Relaxed point defects in InGaAgO4Au (P21/m)

Each is one defect in a periodic cell, named by the atoms that it adds and removes. Nearby atoms may have rearranged, and its site needn't be the most stable one. Unless it was free, the lattice is the bulk crystal's, which may come from another functional.

One interstitial Ag atom (Ag13Au12Ga12In12O48, charge +1), loosely relaxed in r2SCAN:
97
Lattice="-10.8463 0 -0.0099 -5.4231 9.434 -0.0049 -0.0006 0 -12.5128" pbc="T T T"
In -9.469 0.789 -12.513
In -4.042 0.789 -12.493
In -9.47 3.933 -12.509
In -4.047 3.935 -12.506
In -14.894 7.077 -12.519
In -9.466 7.076 -12.497
O -7.645 0.784 -11.405
O -2.222 0.785 -11.371
O -13.07 3.95 -11.406
O -7.649 3.92 -11.399
O -13.069 7.084 -11.411
O -7.646 7.083 -11.375
O -15.814 8.65 -11.356
O -10.391 2.359 -11.348
O -4.981 2.365 -11.344
O -10.404 5.505 -11.348
O -4.97 5.508 -11.343
O -10.409 8.653 -11.346
Ag -7.734 8.666 -9.416
Ag -7.69 0.678 -9.311
Ag -2.302 1.794 -9.292
Au -10.4 2.355 -9.303
Au -5.037 2.37 -9.3
Ag -7.702 3.475 -9.311
Ag -13.133 4.415 -9.319
Au -10.461 5.502 -9.304
Au -4.977 5.501 -9.297
Ag -7.722 6.093 -9.298
Ag -13.116 7.2 -9.317
Au -15.799 8.644 -9.31
Au -10.486 8.653 -9.304
O -10.423 2.357 -7.257
O -5.013 2.362 -7.254
O -10.441 5.501 -7.258
O -5.008 5.504 -7.252
O -10.451 8.649 -7.261
O -5 8.647 -7.256
O -7.688 0.781 -7.206
O -2.273 0.794 -7.227
O -7.691 3.907 -7.207
O -13.114 3.954 -7.216
O -13.116 7.085 -7.211
O -7.698 7.068 -7.229
Ga -9.489 0.784 -6.26
Ga -4.06 0.785 -6.275
Ga -6.82 2.354 -6.262
Ga -1.397 2.359 -6.271
Ga -9.488 3.927 -6.264
Ga -4.063 3.936 -6.26
Ga -12.248 5.508 -6.269
Ga -6.827 5.504 -6.27
Ga -9.485 7.073 -6.281
Ga -4.071 7.078 -6.254
Ga -12.251 8.647 -6.269
Ga -6.828 8.648 -6.289
O -3.199 2.364 -5.358
O -8.627 5.497 -5.357
O -14.052 8.647 -5.352
O -8.626 8.644 -5.366
O -5.877 0.787 -5.303
O -0.46 0.782 -5.304
O -8.625 2.348 -5.349
O -11.303 3.927 -5.309
O -5.878 3.936 -5.302
O -3.206 5.515 -5.343
O -11.303 7.074 -5.309
O -5.887 7.08 -5.307
Au -11.295 0.785 -3.253
Au -11.281 7.075 -3.251
Au -5.857 0.789 -3.245
Ag -8.606 2.354 -3.235
Ag -3.178 2.362 -3.232
Au -11.288 3.926 -3.249
Au -5.862 3.937 -3.244
Ag -8.604 5.502 -3.233
Ag -3.183 5.512 -3.229
Au -5.871 7.079 -3.246
Ag -14.029 8.649 -3.239
Ag -8.602 8.647 -3.239
O -11.272 0.79 -1.193
O -5.838 0.789 -1.188
O -11.27 3.927 -1.192
O -5.848 3.938 -1.186
O -11.261 7.078 -1.194
O -5.85 7.074 -1.187
O -8.599 2.359 -1.133
O -3.171 2.361 -1.118
O -8.595 5.505 -1.122
O -3.174 5.508 -1.127
O -14.022 8.649 -1.138
O -8.6 8.649 -1.123
In -6.774 2.359 -0.054
In -12.192 5.509 -0.061
In -6.77 8.65 -0.055
In -12.195 8.651 -0.06
In -12.195 2.361 -0.039
In -6.774 5.505 -0.034

One interstitial Ga atom (Ag12Au12Ga13In12O48, charge +3), relaxed in r2SCAN:
97
Lattice="-10.8463 0 -0.0099 -5.4231 9.434 -0.0049 -0.0006 0 -12.5128" pbc="T T T"
In -4.053 0.785 -12.475
In -6.776 2.35 -12.499
In -12.2 2.358 -12.504
In -9.477 3.922 -12.49
In -6.797 5.494 -12.499
In -14.903 7.071 -12.473
In -6.794 8.651 -12.495
In -9.469 0.777 -12.45
In -4.047 3.932 -12.444
O -7.626 0.756 -11.375
O -2.254 0.764 -11.364
O -7.68 3.947 -11.374
O -13.05 3.954 -11.381
O -13.041 7.07 -11.402
O -7.747 7.073 -11.355
O -4.976 2.342 -11.302
O -10.398 2.371 -11.311
O -10.389 5.515 -11.312
O -4.999 5.512 -11.306
O -10.385 8.623 -11.305
O -4.996 8.634 -11.303
Ga -9.49 7.067 -10.822
Ag -7.708 0.798 -9.277
Ag -2.23 0.815 -9.258
Au -10.415 2.355 -9.257
Ag -7.652 3.909 -9.267
Ag -2.291 3.917 -9.272
Au -4.969 5.477 -9.251
Ag -13.141 7.078 -9.302
Au -15.807 8.682 -9.259
Au -4.988 2.364 -9.25
Au -10.478 5.347 -9.22
Ag -7.347 7.101 -9.21
Au -10.47 8.801 -9.216
O -7.688 0.794 -7.168
O -2.243 0.811 -7.15
O -10.417 2.364 -7.207
O -4.994 2.364 -7.201
O -7.668 3.922 -7.158
O -2.268 3.937 -7.164
O -10.437 5.486 -7.207
O -5.005 5.503 -7.199
O -13.139 7.084 -7.2
O -10.433 8.677 -7.202
O -5.002 8.661 -7.199
O -7.675 7.086 -7.142
Ga -12.274 5.5 -6.278
Ga -12.273 8.666 -6.273
Ga -9.483 0.793 -6.225
Ga -4.055 0.819 -6.227
Ga -6.812 2.361 -6.229
Ga -1.39 2.373 -6.225
Ga -9.482 3.913 -6.239
Ga -4.061 3.935 -6.22
Ga -6.808 5.502 -6.243
Ga -14.913 7.083 -6.238
Ga -9.474 7.085 -6.236
Ga -6.805 8.668 -6.237
O -5.875 0.789 -5.255
O -8.609 2.353 -5.291
O -3.186 2.376 -5.284
O -11.301 3.94 -5.265
O -8.63 5.5 -5.345
O -3.202 5.516 -5.297
O -11.35 7.08 -5.346
O -14.047 8.646 -5.304
O -8.626 8.665 -5.34
O -11.281 0.805 -5.246
O -5.861 3.924 -5.239
O -5.885 7.083 -5.24
Ag -8.376 4.973 -3.331
Au -11.588 7.072 -3.346
Ag -8.365 9.175 -3.323
Au -11.214 0.834 -3.193
Au -5.837 0.775 -3.208
Ag -8.561 2.178 -3.188
Ag -3.147 2.538 -3.178
Au -11.268 3.939 -3.218
Au -5.795 3.884 -3.187
Ag -3.257 5.525 -3.197
Au -5.923 7.075 -3.188
Ag -14.104 8.626 -3.202
In -9.378 7.076 -1.977
O -11.373 7.069 -1.271
O -11.259 3.947 -1.159
O -8.549 5.404 -1.178
O -8.545 8.741 -1.171
O -11.267 0.79 -1.139
O -5.833 0.757 -1.148
O -8.589 2.338 -1.093
O -3.169 2.367 -1.082
O -5.843 3.916 -1.134
O -3.196 5.505 -1.102
O -5.916 7.071 -1.122
O -14.042 8.636 -1.108
In -12.197 5.51 -0.043
In -12.195 8.629 -0.04

One interstitial Ga atom (Ag12Au12Ga13In12O48, charge +1), loosely relaxed in r2SCAN:
97
Lattice="-10.8463 0 -0.0099 -5.4231 9.434 -0.0049 -0.0006 0 -12.5128" pbc="T T T"
In -9.47 0.804 -12.489
In -12.203 2.369 -12.501
In -9.481 3.945 -12.496
In -4.056 3.947 -12.488
In -6.78 5.523 -12.501
In -14.895 7.089 -12.499
O -2.227 0.662 -11.436
O -7.65 0.795 -11.388
O -7.662 3.945 -11.368
O -13.081 3.952 -11.373
O -13.077 7.101 -11.397
O -7.646 7.231 -11.441
O -10.396 8.665 -11.394
O -5.056 8.663 -11.429
O -10.405 2.37 -11.326
O -4.971 2.359 -11.341
O -10.392 5.536 -11.348
O -4.982 5.523 -11.321
Ga -7.719 8.667 -9.984
Ag -7.668 0.702 -9.301
Au -10.402 2.368 -9.278
Au -5.02 2.366 -9.289
Ag -7.702 3.589 -9.285
Ag -13.102 4.294 -9.286
Au -10.428 5.509 -9.294
Au -4.965 5.492 -9.274
Ag -13.091 7.173 -9.308
Au -10.382 8.65 -9.311
Au -5.068 8.65 -9.343
Ag -2.3 1.626 -9.205
Ag -7.691 6.264 -9.227
O -5.011 8.637 -7.269
O -7.685 0.772 -7.209
O -2.268 0.805 -7.155
O -10.422 2.358 -7.236
O -5.009 2.358 -7.24
O -13.106 3.941 -7.194
O -7.688 3.895 -7.187
O -10.435 5.483 -7.244
O -5.002 5.48 -7.234
O -7.69 7.028 -7.16
O -13.111 7.067 -7.216
O -10.434 8.636 -7.246
Ga -9.485 0.766 -6.269
Ga -4.06 0.779 -6.259
Ga -6.819 2.339 -6.253
Ga -12.245 5.498 -6.256
Ga -9.483 7.052 -6.263
Ga -4.062 7.068 -6.265
Ga -12.239 8.635 -6.283
Ga -6.823 8.634 -6.311
Ga -1.398 2.349 -6.228
Ga -9.49 3.908 -6.239
Ga -4.064 3.93 -6.238
Ga -6.826 5.484 -6.23
O -14.039 8.632 -5.362
O -8.622 8.629 -5.372
O -5.878 0.777 -5.303
O -0.44 0.766 -5.307
O -8.618 2.327 -5.337
O -3.213 2.371 -5.323
O -11.306 3.916 -5.281
O -5.882 3.922 -5.276
O -8.638 5.464 -5.322
O -3.197 5.509 -5.33
O -11.306 7.059 -5.308
O -5.864 7.069 -5.315
Au -11.262 0.827 -3.282
Au -5.881 0.796 -3.251
Au -5.836 7.037 -3.28
Au -11.307 7.065 -3.255
Ag -8.651 8.646 -3.299
Ag -8.593 2.351 -3.218
Ag -3.177 2.379 -3.208
Au -11.291 3.933 -3.22
Au -5.867 3.931 -3.216
Ag -8.6 5.483 -3.21
Ag -3.169 5.508 -3.212
Ag -14.026 8.647 -3.243
O -5.879 0.811 -1.197
O -11.244 0.885 -1.232
O -11.283 3.941 -1.16
O -5.858 3.949 -1.154
O -5.823 7.007 -1.23
O -11.301 7.082 -1.201
O -8.65 8.664 -1.219
O -8.601 2.378 -1.106
O -3.155 2.376 -1.093
O -8.58 5.518 -1.098
O -3.178 5.513 -1.101
O -14.04 8.664 -1.133
In -6.749 8.664 -0.358
In -12.213 8.665 -0.057
In -4.071 0.8 -0.042
In -6.783 2.375 -0.022
In -12.205 5.518 -0.029
In -9.493 7.095 -0.045

One interstitial Ga atom (Ag12Au12Ga13In12O48, charge +2, atomic moments summing to 0.9 μB), loosely relaxed in r2SCAN:
97
Lattice="-10.8463 0 -0.0099 -5.4231 9.434 -0.0049 -0.0006 0 -12.5128" pbc="T T T"
In -9.476 0.806 -12.489
In -12.199 2.376 -12.507
In -9.482 3.946 -12.493
In -4.057 3.944 -12.487
In -6.776 5.513 -12.507
In -14.899 7.086 -12.494
O -2.236 0.652 -11.408
O -7.653 0.788 -11.379
O -13.084 3.944 -11.366
O -7.662 3.951 -11.362
O -13.077 7.106 -11.385
O -7.658 7.239 -11.416
O -10.384 8.662 -11.38
O -5.077 8.663 -11.414
O -10.412 2.366 -11.322
O -4.972 2.355 -11.337
O -10.396 5.538 -11.344
O -4.99 5.526 -11.318
Ga -7.721 8.662 -10.029
Ag -7.671 0.704 -9.3
Au -10.4 2.373 -9.277
Au -5.018 2.369 -9.288
Ag -7.69 3.606 -9.281
Ag -13.114 4.271 -9.282
Au -10.441 5.504 -9.294
Au -4.98 5.5 -9.273
Ag -13.09 7.168 -9.305
Au -10.326 8.649 -9.321
Au -5.131 8.659 -9.346
Ag -2.295 1.595 -9.198
Ag -7.709 6.287 -9.215
O -10.414 8.635 -7.275
O -5.025 8.638 -7.293
O -7.68 0.769 -7.218
O -2.261 0.802 -7.173
O -10.417 2.358 -7.239
O -5.001 2.355 -7.244
O -13.101 3.94 -7.194
O -7.679 3.897 -7.189
O -10.428 5.485 -7.248
O -4.998 5.481 -7.236
O -7.684 7.033 -7.175
O -13.103 7.071 -7.223
Ga -9.484 0.772 -6.27
Ga -4.056 0.782 -6.259
Ga -6.813 2.34 -6.252
Ga -12.238 5.498 -6.254
Ga -9.479 7.051 -6.262
Ga -4.059 7.062 -6.265
Ga -12.239 8.637 -6.285
Ga -6.82 8.635 -6.302
Ga -1.391 2.355 -6.226
Ga -9.481 3.91 -6.237
Ga -4.057 3.929 -6.233
Ga -6.817 5.481 -6.227
O -14.051 8.633 -5.375
O -8.618 8.632 -5.381
O -5.873 0.768 -5.31
O -0.441 0.766 -5.311
O -8.612 2.326 -5.34
O -3.202 2.364 -5.327
O -11.297 3.92 -5.281
O -5.872 3.918 -5.276
O -8.626 5.471 -5.327
O -3.19 5.51 -5.332
O -11.3 7.071 -5.314
O -5.864 7.071 -5.317
Au -11.27 0.827 -3.282
Au -5.884 0.79 -3.253
Au -5.843 7.037 -3.278
Au -11.308 7.075 -3.258
Ag -8.653 8.649 -3.299
Ag -8.592 2.352 -3.216
Ag -3.171 2.378 -3.207
Au -11.288 3.939 -3.22
Au -5.865 3.927 -3.215
Ag -8.596 5.487 -3.21
Ag -3.169 5.51 -3.21
Ag -14.032 8.647 -3.245
O -5.886 0.804 -1.193
O -11.252 0.885 -1.226
O -11.281 3.947 -1.158
O -5.856 3.94 -1.153
O -5.829 7.005 -1.222
O -11.309 7.085 -1.199
O -8.652 8.663 -1.207
O -8.605 2.378 -1.1
O -3.149 2.366 -1.084
O -8.574 5.523 -1.091
O -3.183 5.513 -1.094
O -14.056 8.663 -1.124
In -6.75 8.663 -0.371
In -9.504 7.089 -0.054
In -12.22 8.663 -0.06
In -4.08 0.803 -0.046
In -6.786 2.375 -0.02
In -12.21 5.516 -0.027

One interstitial Au atom (Ag12Au13Ga12In12O48, charge +1), loosely relaxed in r2SCAN:
97
Lattice="-10.8463 0 -0.0099 -5.4231 9.434 -0.0049 -0.0006 0 -12.5128" pbc="T T T"
In -9.456 0.884 -12.487
In -4.037 0.882 -12.491
In -9.46 4.029 -12.494
In -4.036 4.025 -12.486
In -14.88 7.174 -12.491
In -9.469 7.174 -12.48
O -7.638 0.882 -11.37
O -2.213 0.884 -11.39
O -13.06 4.012 -11.39
O -7.636 4.034 -11.388
O -13.062 7.178 -11.371
O -10.394 2.458 -11.335
O -4.962 2.454 -11.329
O -10.386 5.598 -11.331
O -4.967 5.602 -11.328
O -7.64 7.19 -11.333
O -15.823 8.748 -11.34
O -10.385 8.748 -11.334
Ag -2.255 0.767 -9.291
Ag -7.713 1.896 -9.315
Au -10.445 2.465 -9.288
Au -4.953 2.456 -9.279
Ag -2.258 3.562 -9.287
Ag -7.681 4.504 -9.293
Au -10.384 5.595 -9.283
Au -4.998 5.599 -9.278
Ag -13.112 6.188 -9.302
Au -7.669 7.281 -9.295
Au -10.376 8.746 -9.286
Ag -13.146 8.76 -9.337
Au -5.049 8.759 -9.284
O -7.676 0.895 -7.217
O -2.245 0.884 -7.18
O -10.417 2.463 -7.242
O -4.98 2.456 -7.231
O -13.09 4.008 -7.188
O -7.662 4.052 -7.182
O -10.405 5.602 -7.234
O -4.987 5.601 -7.228
O -13.097 7.165 -7.209
O -7.667 7.194 -7.239
O -10.408 8.742 -7.237
O -15.848 8.75 -7.246
Ga -9.461 0.892 -6.268
Ga -6.801 2.455 -6.26
Ga -12.224 5.602 -6.254
Ga -14.883 7.172 -6.267
Ga -12.23 8.748 -6.272
Ga -4.045 0.88 -6.239
Ga -12.224 2.456 -6.249
Ga -9.462 4.039 -6.248
Ga -4.038 4.024 -6.236
Ga -6.789 5.596 -6.242
Ga -9.482 7.178 -6.244
Ga -6.794 8.764 -6.249
O -14.03 8.748 -5.355
O -11.277 0.89 -5.289
O -5.862 0.88 -5.291
O -3.182 2.444 -5.323
O -8.602 2.466 -5.344
O -11.273 4.034 -5.287
O -5.851 4.024 -5.28
O -14.024 5.596 -5.338
O -8.591 5.633 -5.341
O -11.286 7.178 -5.288
O -5.876 7.176 -5.294
O -8.596 8.732 -5.341
Au -11.262 0.886 -3.234
Au -5.849 0.881 -3.232
Ag -3.168 2.449 -3.212
Ag -8.585 2.463 -3.223
Au -11.264 4.038 -3.231
Au -5.845 4.027 -3.223
Ag -14.011 5.601 -3.219
Ag -8.581 5.623 -3.213
Au -11.274 7.179 -3.229
Au -5.859 7.176 -3.227
Ag -14.01 8.745 -3.23
Ag -8.584 8.737 -3.216
O -11.253 0.883 -1.18
O -5.835 0.879 -1.175
O -11.258 4.035 -1.176
O -5.838 4.026 -1.167
O -11.262 7.169 -1.173
O -5.845 7.172 -1.162
O -8.588 2.459 -1.114
O -3.168 2.451 -1.113
O -14.013 5.598 -1.113
O -8.58 5.617 -1.097
O -14.015 8.744 -1.119
O -8.584 8.731 -1.104
In -12.186 2.454 -0.049
In -6.762 2.451 -0.031
In -12.191 5.6 -0.025
In -6.76 5.602 -0.021
In -12.188 8.744 -0.038
In -6.761 8.753 -0.032

One interstitial In atom (Ag12Au12Ga12In13O48, charge +3), loosely relaxed in r2SCAN:
97
Lattice="-10.8463 0 -0.0099 -5.4231 9.434 -0.0049 -0.0006 0 -12.5128" pbc="T T T"
In -9.466 0.819 -12.488
In -4.047 0.822 -12.501
In -6.774 2.389 -12.512
In -9.458 3.962 -12.48
In -4.045 3.957 -12.49
In -6.769 5.526 -12.502
In -14.891 7.1 -12.498
In -9.481 7.105 -12.493
O -7.647 0.783 -11.358
O -2.219 0.791 -11.359
O -13.07 3.961 -11.375
O -13.066 7.106 -11.375
O -10.403 2.386 -11.323
O -4.96 2.382 -11.313
O -7.65 3.973 -11.325
O -10.406 5.543 -11.327
O -4.972 5.539 -11.312
O -10.393 8.681 -11.324
O -5 8.674 -11.327
O -7.66 7.179 -11.235
Ag -7.689 0.331 -9.29
Ag -2.242 1.3 -9.297
Au -10.42 2.408 -9.284
Au -4.942 2.39 -9.274
Ag -7.674 2.918 -9.297
Ag -13.104 4.088 -9.295
Au -10.472 5.542 -9.292
Ag -7.736 5.467 -9.271
Au -4.956 5.529 -9.276
Ag -13.088 6.992 -9.302
In -7.718 8.13 -9.338
Au -10.402 8.693 -9.296
Au -5.014 8.687 -9.292
O -7.692 7.206 -7.387
O -10.416 5.548 -7.254
O -10.405 8.69 -7.267
O -4.994 8.682 -7.257
O -7.663 0.783 -7.209
O -2.234 0.843 -7.22
O -10.401 2.399 -7.244
O -4.968 2.39 -7.232
O -13.079 3.977 -7.202
O -7.652 3.958 -7.223
O -4.983 5.532 -7.238
O -13.086 7.104 -7.218
Ga -9.442 3.973 -6.268
Ga -14.888 7.103 -6.257
Ga -9.479 7.122 -6.279
Ga -9.455 0.828 -6.248
Ga -4.036 0.835 -6.238
Ga -12.202 2.415 -6.248
Ga -6.785 2.385 -6.245
Ga -4.027 3.96 -6.228
Ga -12.22 5.54 -6.248
Ga -6.763 5.498 -6.24
Ga -12.231 8.676 -6.241
Ga -6.78 8.707 -6.221
O -8.557 5.591 -5.403
O -14.045 8.668 -5.35
O -8.582 8.676 -5.377
O -11.276 0.822 -5.302
O -5.849 0.81 -5.293
O -8.582 2.39 -5.349
O -3.154 2.391 -5.333
O -11.254 3.979 -5.295
O -5.843 3.956 -5.277
O -14.027 5.544 -5.343
O -11.279 7.122 -5.304
O -5.902 7.106 -5.325
Au -11.267 0.825 -3.24
Au -5.847 0.819 -3.226
Ag -8.571 2.387 -3.211
Ag -3.153 2.397 -3.21
Au -11.245 3.974 -3.231
Au -5.848 3.96 -3.209
Ag -14.014 5.539 -3.221
Ag -8.572 5.552 -3.226
Au -11.262 7.114 -3.24
Au -5.891 7.092 -3.239
Ag -14.027 8.668 -3.225
Ag -8.6 8.68 -3.234
O -11.262 0.832 -1.183
O -5.852 0.82 -1.162
O -11.253 3.966 -1.171
O -11.271 7.106 -1.18
O -5.866 7.083 -1.159
O -8.585 2.389 -1.09
O -3.161 2.385 -1.099
O -5.852 3.959 -1.15
O -14.024 5.531 -1.113
O -8.57 5.556 -1.073
O -14.04 8.673 -1.114
O -8.602 8.667 -1.105
In -12.205 8.673 -0.056
In -6.764 8.69 -0.1
In -12.19 2.397 -0.034
In -12.2 5.53 -0.042

One interstitial In atom (Ag12Au12Ga12In13O48, charge +1), loosely relaxed in r2SCAN:
97
Lattice="-10.8463 0 -0.0099 -5.4231 9.434 -0.0049 -0.0006 0 -12.5128" pbc="T T T"
In -9.463 0.801 -12.506
In -9.471 3.943 -12.504
In -4.044 3.942 -12.497
In -14.887 7.09 -12.517
O -2.22 0.736 -11.402
O -7.644 0.795 -11.396
O -7.651 3.931 -11.38
O -13.069 3.962 -11.386
O -13.07 7.099 -11.405
O -7.637 7.153 -11.408
O -10.411 8.663 -11.375
O -4.997 8.661 -11.393
O -10.394 2.368 -11.338
O -4.973 2.366 -11.341
O -10.392 5.525 -11.347
O -4.967 5.52 -11.335
In -7.718 8.664 -9.612
Ag -7.671 0.671 -9.307
Ag -2.29 1.832 -9.252
Au -10.386 2.358 -9.29
Au -5.023 2.371 -9.294
Ag -7.697 3.45 -9.301
Ag -13.089 4.435 -9.303
Au -10.425 5.506 -9.299
Au -4.943 5.498 -9.287
Ag -7.674 6.059 -9.261
Ag -13.095 7.212 -9.314
Au -15.79 8.652 -9.328
Au -10.479 8.651 -9.301
O -10.405 5.488 -7.251
O -15.803 8.638 -7.26
O -7.659 0.769 -7.209
O -2.245 0.79 -7.207
O -10.394 2.351 -7.246
O -4.986 2.356 -7.247
O -13.081 3.947 -7.209
O -7.66 3.889 -7.202
O -4.968 5.487 -7.244
O -7.661 7.045 -7.203
O -13.083 7.072 -7.215
O -10.43 8.639 -7.237
Ga -9.455 0.769 -6.259
Ga -4.032 0.781 -6.262
Ga -6.792 2.34 -6.254
Ga -9.457 3.91 -6.253
Ga -12.211 5.497 -6.26
Ga -6.789 5.486 -6.252
Ga -14.878 7.068 -6.265
Ga -9.454 7.057 -6.265
Ga -12.214 8.639 -6.266
Ga -6.787 8.638 -6.286
Ga -1.371 2.347 -6.249
Ga -4.034 3.927 -6.249
O -8.59 8.634 -5.369
O -11.271 0.769 -5.318
O -5.848 0.785 -5.298
O -8.593 2.33 -5.341
O -3.174 2.362 -5.343
O -11.273 3.911 -5.297
O -5.85 3.923 -5.291
O -8.596 5.474 -5.344
O -3.167 5.506 -5.337
O -11.275 7.054 -5.304
O -5.846 7.069 -5.313
O -14.005 8.634 -5.349
Au -11.261 0.804 -3.269
Au -11.272 7.062 -3.25
Au -5.839 7.057 -3.266
Ag -8.609 8.645 -3.267
Au -5.849 0.801 -3.246
Ag -8.582 2.35 -3.226
Ag -3.158 2.371 -3.22
Au -11.274 3.925 -3.236
Au -5.848 3.937 -3.23
Ag -14.004 5.509 -3.232
Ag -8.583 5.489 -3.224
Ag -14.003 8.648 -3.24
O -11.253 0.844 -1.217
O -5.855 0.808 -1.194
O -11.272 3.938 -1.176
O -5.846 3.948 -1.17
O -5.831 7.044 -1.213
O -11.276 7.083 -1.197
O -8.623 8.662 -1.172
O -8.594 2.373 -1.12
O -3.16 2.375 -1.108
O -8.585 5.513 -1.111
O -3.17 5.515 -1.116
O -14.023 8.664 -1.142
In -6.755 8.663 -0.213
In -12.202 8.665 -0.066
In -4.052 0.801 -0.013
In -12.197 2.373 -0.016
In -6.772 2.371 -0.041
In -12.193 5.52 -0.047
In -6.773 5.514 -0.013
In -9.474 7.091 -0.017

One interstitial In atom (Ag12Au12Ga12In13O48, charge +2, atomic moments summing to 0.9 μB), loosely relaxed in r2SCAN:
97
Lattice="-10.8463 0 -0.0099 -5.4231 9.434 -0.0049 -0.0006 0 -12.5128" pbc="T T T"
In -9.463 0.804 -12.508
In -9.469 3.942 -12.507
In -4.043 3.944 -12.502
In -14.886 7.084 -12.512
O -2.221 0.716 -11.367
O -7.641 0.789 -11.387
O -7.649 3.937 -11.375
O -13.07 3.955 -11.381
O -13.064 7.104 -11.393
O -7.643 7.173 -11.372
O -10.401 8.662 -11.357
O -5.004 8.661 -11.376
O -10.393 2.366 -11.334
O -4.969 2.365 -11.338
O -10.391 5.525 -11.345
O -4.969 5.521 -11.328
In -7.714 8.666 -9.621
Ag -7.669 0.667 -9.306
Au -10.377 2.36 -9.292
Au -5.014 2.37 -9.295
Ag -7.683 3.457 -9.3
Ag -13.1 4.432 -9.302
Au -10.428 5.501 -9.3
Au -4.949 5.498 -9.287
Ag -7.689 6.063 -9.254
Ag -13.087 7.213 -9.31
Au -10.43 8.648 -9.304
Au -4.983 8.651 -9.318
Ag -2.286 1.832 -9.246
O -10.398 2.351 -7.252
O -4.985 2.353 -7.253
O -10.405 5.492 -7.256
O -10.424 8.639 -7.26
O -4.971 8.638 -7.268
O -7.662 0.765 -7.218
O -2.247 0.772 -7.241
O -13.081 3.945 -7.212
O -7.659 3.893 -7.205
O -4.973 5.488 -7.248
O -13.083 7.076 -7.222
O -7.665 7.064 -7.233
Ga -9.46 0.774 -6.26
Ga -4.037 0.781 -6.268
Ga -6.793 2.341 -6.253
Ga -1.368 2.351 -6.253
Ga -9.456 3.914 -6.252
Ga -12.211 5.496 -6.257
Ga -6.787 5.485 -6.253
Ga -14.881 7.063 -6.265
Ga -9.458 7.058 -6.268
Ga -12.221 8.639 -6.263
Ga -6.79 8.638 -6.275
Ga -4.033 3.924 -6.247
O -3.167 2.349 -5.355
O -8.589 5.487 -5.355
O -14.023 8.635 -5.358
O -8.593 8.636 -5.38
O -11.282 0.769 -5.324
O -5.851 0.777 -5.304
O -8.595 2.331 -5.347
O -11.271 3.916 -5.298
O -5.847 3.92 -5.291
O -3.169 5.506 -5.342
O -11.276 7.064 -5.309
O -5.855 7.072 -5.318
Au -11.27 0.805 -3.269
Au -11.27 7.069 -3.251
Au -5.842 7.056 -3.263
Ag -8.612 8.647 -3.267
Au -5.848 0.794 -3.247
Ag -8.58 2.351 -3.227
Ag -3.152 2.366 -3.221
Au -11.27 3.928 -3.235
Au -5.847 3.935 -3.229
Ag -14.003 5.51 -3.232
Ag -8.576 5.495 -3.224
Ag -14.009 8.647 -3.24
O -11.257 0.841 -1.21
O -5.852 0.804 -1.19
O -11.269 3.937 -1.174
O -5.845 3.947 -1.168
O -5.833 7.044 -1.205
O -11.275 7.084 -1.194
O -8.621 8.661 -1.16
O -8.591 2.372 -1.118
O -3.151 2.365 -1.098
O -14.015 5.515 -1.123
O -8.574 5.522 -1.101
O -14.03 8.661 -1.132
In -6.752 8.66 -0.218
In -12.199 8.662 -0.07
In -4.054 0.8 -0.011
In -12.191 2.372 -0.012
In -6.771 2.372 -0.042
In -12.193 5.517 -0.048
In -6.766 5.516 -0.008
In -9.477 7.09 -0.016

O in place of one Ag atom (Ag11Au12Ga12In12O49, charge -1), loosely relaxed in r2SCAN:
96
Lattice="-10.8463 0 -0.0099 -5.4231 9.434 -0.0049 -0.0006 0 -12.5128" pbc="T T T"
In -4.066 0.785 -12.5
In -6.804 2.332 -12.499
In -9.488 3.929 -12.498
In -4.066 3.924 -12.491
In -14.912 7.076 -12.503
In -9.492 7.079 -12.498
In -12.228 8.67 -12.507
In -9.455 0.784 -12.44
O -7.653 0.784 -11.406
O -2.243 0.785 -11.412
O -13.086 3.931 -11.42
O -7.673 3.935 -11.404
O -10.414 5.504 -11.35
O -13.097 7.068 -11.41
O -7.667 7.074 -11.414
O -10.395 8.647 -11.35
O -10.425 2.371 -11.343
O -4.969 2.358 -11.345
O -4.99 5.501 -11.346
O -5.006 8.635 -11.34
Ag -2.263 0.789 -9.301
Au -4.976 2.341 -9.289
Au -10.426 2.353 -9.29
Ag -7.679 3.741 -9.3
Ag -13.098 3.935 -9.309
Au -10.414 5.504 -9.295
Au -4.991 5.5 -9.289
Ag -7.697 7.067 -9.304
Ag -13.097 7.248 -9.306
Au -10.405 8.664 -9.295
Au -5.012 8.656 -9.286
O -7.6 0.809 -8.721
O -7.654 0.794 -7.211
O -2.242 0.789 -7.173
O -10.415 2.358 -7.228
O -4.975 2.365 -7.222
O -13.087 3.935 -7.18
O -7.661 3.931 -7.174
O -10.406 5.502 -7.232
O -4.983 5.507 -7.225
O -13.083 7.082 -7.18
O -7.665 7.073 -7.175
O -10.4 8.646 -7.23
O -4.997 8.653 -7.222
Ga -9.502 0.788 -6.266
Ga -4.045 0.789 -6.261
Ga -6.777 2.391 -6.271
Ga -1.382 2.362 -6.262
Ga -9.461 3.924 -6.262
Ga -4.039 3.935 -6.252
Ga -12.22 5.504 -6.279
Ga -6.797 5.507 -6.273
Ga -14.885 7.085 -6.269
Ga -9.462 7.073 -6.259
Ga -12.2 8.628 -6.283
Ga -6.804 8.647 -6.268
O -8.588 2.331 -5.351
O -14.01 8.677 -5.359
O -11.29 0.788 -5.279
O -5.876 0.79 -5.303
O -3.178 2.359 -5.327
O -11.273 3.932 -5.289
O -5.85 3.94 -5.275
O -8.601 5.498 -5.333
O -3.176 5.513 -5.329
O -11.275 7.073 -5.285
O -5.853 7.078 -5.283
O -8.603 8.649 -5.334
Au -11.273 0.785 -3.219
Au -5.861 0.788 -3.242
Ag -8.598 2.347 -3.228
Ag -3.175 2.358 -3.22
Au -11.283 3.934 -3.235
Au -5.864 3.928 -3.216
Ag -8.601 5.501 -3.223
Ag -3.176 5.507 -3.218
Au -11.286 7.083 -3.226
Au -5.86 7.069 -3.23
Ag -8.596 8.647 -3.226
Ag -14.02 8.653 -3.236
O -11.262 0.784 -1.169
O -5.85 0.784 -1.199
O -11.293 3.94 -1.186
O -5.875 3.91 -1.166
O -11.299 7.091 -1.175
O -5.871 7.062 -1.181
O -8.625 2.366 -1.134
O -3.181 2.357 -1.127
O -8.619 5.507 -1.127
O -3.196 5.496 -1.122
O -14.05 8.635 -1.14
O -8.606 8.645 -1.133
In -1.362 2.357 -0.024
In -12.218 5.51 -0.025
In -6.796 5.493 -0.018
In -6.787 8.646 -0.029
